Relaxed crystal structures

PbUO4 (R-3m), relaxed in r2SCAN:
{"group": "R-3m", "cell": {"a": 3.916, "c": 19.069}, "sites": [["U", "3a", 0, 0, 0], ["Pb", "3b", 0, 0, 0.5], ["O", "6c", 0, 0, 0.1042], ["O", "6c", 0, 0, 0.3593]]}

PbUO2F4 (C2/m), relaxed in r2SCAN:
{"group": "C2/m", "cell": {"a": 11.44, "b": 4.189, "c": 7.329, "beta": 129.78}, "sites": [["U", "2a", 0, 0, 0], ["Pb", "2d", 0, 0.5, 0.5], ["O", "4i", 0.2046, 0, 0.2087], ["F", "4i", 0.0371, 0, 0.7247], ["F", "4i", 0.4594, 0, 0.8063]]}

PbUO2F4 (P-3m1), relaxed in r2SCAN:
{"group": "P-3m1", "cell": {"a": 4.156, "c": 9.354}, "sites": [["U", "1a", 0, 0, 0], ["Pb", "1b", 0, 0, 0.5], ["O", "2c", 0, 0, 0.1873], ["F", "2d", "1/3", "2/3", 0.0069], ["F", "2d", "1/3", "2/3", 0.5916]]}

PbUO2F6 (R-3), relaxed in r2SCAN:
{"group": "R-3", "cell": {"a": 6.864, "c": 10.516}, "sites": [["U", "3a", 0, 0, 0], ["Pb", "3b", 0, 0, 0.5], ["O", "6c", 0, 0, 0.1662], ["F", "18f", 0.2618, 0.391, 0.0529]]}

PbPd(CO3)2 (P-1), relaxed in r2SCAN:
{"group": "P-1", "cell": {"a": 5.633, "b": 4.62, "c": 6.041, "alpha": 106.4, "beta": 87.68, "gamma": 63.71}, "sites": [["Pd", "1a", 0, 0, 0], ["Pb", "1f", 0.5, 0, 0.5], ["C", "2i", 0.1583, 0.5109, 0.2498], ["O", "2i", 0.366, 0.5289, 0.2987], ["O", "2i", -0.0501, 0.7511, 0.2085], ["O", "2i", 0.1397, 0.239, 0.2513]]}

PbPd(CO3)2 (P-1), relaxed in r2SCAN:
{"group": "P-1", "cell": {"a": 4.449, "b": 5.488, "c": 7.015, "alpha": 81.53, "beta": 100.32, "gamma": 58.97}, "sites": [["Pd", "1a", 0, 0, 0], ["Pb", "1g", 0, 0.5, 0.5], ["C", "2i", 0.7312, 0.1793, 0.2649], ["O", "2i", 0.6097, 0.2642, 0.4067], ["O", "2i", 0.88, 0.2897, 0.1721], ["O", "2i", 0.736, 0.9651, 0.2022]]}

PbPd(CO3)2 (P-1), relaxed in B3LYP:
{"group": "P-1", "cell": {"a": 4.468, "b": 5.568, "c": 7.249, "alpha": 83.47, "beta": 96.34, "gamma": 61.04}, "sites": [["Pd", "1a", 0, 0, 0], ["Pb", "1g", 0, 0.5, 0.5], ["C", "2i", 0.7499, 0.1573, 0.278], ["O", "2i", 0.6253, 0.2408, 0.4197], ["O", "2i", 0.8776, 0.2807, 0.1784], ["O", "2i", 0.7757, 0.9357, 0.2203]]}
